Relaxed point defects in Ti5Al2C3 (R-3m)

Each is one defect in a periodic cell, named by the atoms that it adds and removes. Nearby atoms may have rearranged, and its site needn't be the most stable one. Unless it was free, the lattice is the bulk crystal's, which may come from another functional.

As in place of one C atom (Al18AsC26Ti45), relaxed in r2SCAN:
90
Lattice="-3.0635 3.5374 16.1781 -7.6588 -4.4218 16.1781 -1.5318 -0.8844 32.3563" pbc="T T T"
Ti -3.05 -1.761 6.936
Ti -1.531 0.868 6.936
C -1.532 -0.884 8.079
Al -3.014 -1.74 11.56
Al -1.532 0.827 11.56
Ti -4.593 -2.652 13.803
Ti -3.061 0.001 13.822
C -6.127 -3.537 14.877
C -4.597 -0.886 14.885
C -1.531 -0.884 14.895
C -3.062 1.771 14.887
Ti -7.657 -4.421 16.174
Ti -3.064 -1.769 16.178
Ti -4.595 0.885 16.178
C -4.596 -2.654 17.461
C -3.062 0.001 17.471
Ti -6.128 -3.538 18.534
Ti -4.598 -0.886 18.534
Ti -3.066 1.769 18.541
Ti -1.534 -0.886 18.554
Al -7.651 -4.418 20.84
Al -6.078 -1.797 20.797
Al -3.113 -1.797 20.796
Al -4.595 0.878 20.84
Ti -7.487 -0.983 23.016
Ti -1.703 -0.983 23.016
Ti -6.122 -3.534 23.12
Ti -4.595 -0.891 23.12
Ti -3.077 1.777 23.114
C -7.65 -2.669 24.267
C -4.595 -2.653 24.277
C -6.109 0 24.267
C -3.081 0 24.267
Ti -7.664 -4.425 25.415
Ti -6.113 -1.777 25.421
Ti -3.077 -1.777 25.42
Ti -4.595 0.891 25.414
Al -6.134 -3.542 27.695
Al -7.64 -0.897 27.706
Al -4.596 -0.878 27.694
Al -1.552 -0.896 27.706
Al -3.113 1.797 27.738
Ti -7.657 -4.421 30
Ti -9.189 -1.769 29.981
Ti -6.125 -1.769 29.993
Ti -3.062 -1.768 29.993
Ti -4.593 0.886 30
C -7.659 -2.651 31.065
C -4.595 -2.653 31.066
C -6.129 -0.001 31.063
C -3.061 0 31.065
Ti -9.189 -3.536 32.36
Ti -6.129 -3.538 32.36
Ti -7.66 -0.886 32.353
Ti -4.595 -0.885 32.356
C -9.19 -1.771 33.648
C -6.128 -1.771 33.647
C -3.064 -1.769 33.647
C -4.594 0.886 33.649
C -7.659 -4.422 33.657
Ti -7.661 -2.652 34.732
Ti -4.596 -2.654 34.72
Ti -6.129 -0.001 34.712
Ti -3.064 -0.002 34.72
Al -9.209 -3.524 37.006
Al -6.107 -3.526 37.007
Al -4.6 -0.881 37.018
Al -7.659 -0.827 36.975
Ti -7.659 -2.455 39.195
Ti -6.133 0.003 39.298
As -7.659 -4.422 40.445
C -9.2 -1.753 40.445
C -6.118 -1.753 40.446
C -4.604 0.869 40.445
Ti -7.659 -0.868 41.599
Ti -4.59 -0.887 41.593
Ti -9.362 -3.438 41.696
Ti -5.956 -3.439 41.697
Al -7.661 -2.63 43.884
Al -6.122 -0.003 43.873
Ti -9.19 -3.536 46.159
Ti -7.658 -0.882 46.171
C -9.189 -1.77 47.243
Ti -10.721 -2.652 48.538
Ti -7.661 -2.654 48.531
C -9.192 -3.536 49.826
C -7.661 -0.884 49.825
Ti -9.191 -1.771 50.91
Al -10.72 -2.676 53.184
Ti -10.722 -2.851 57.874
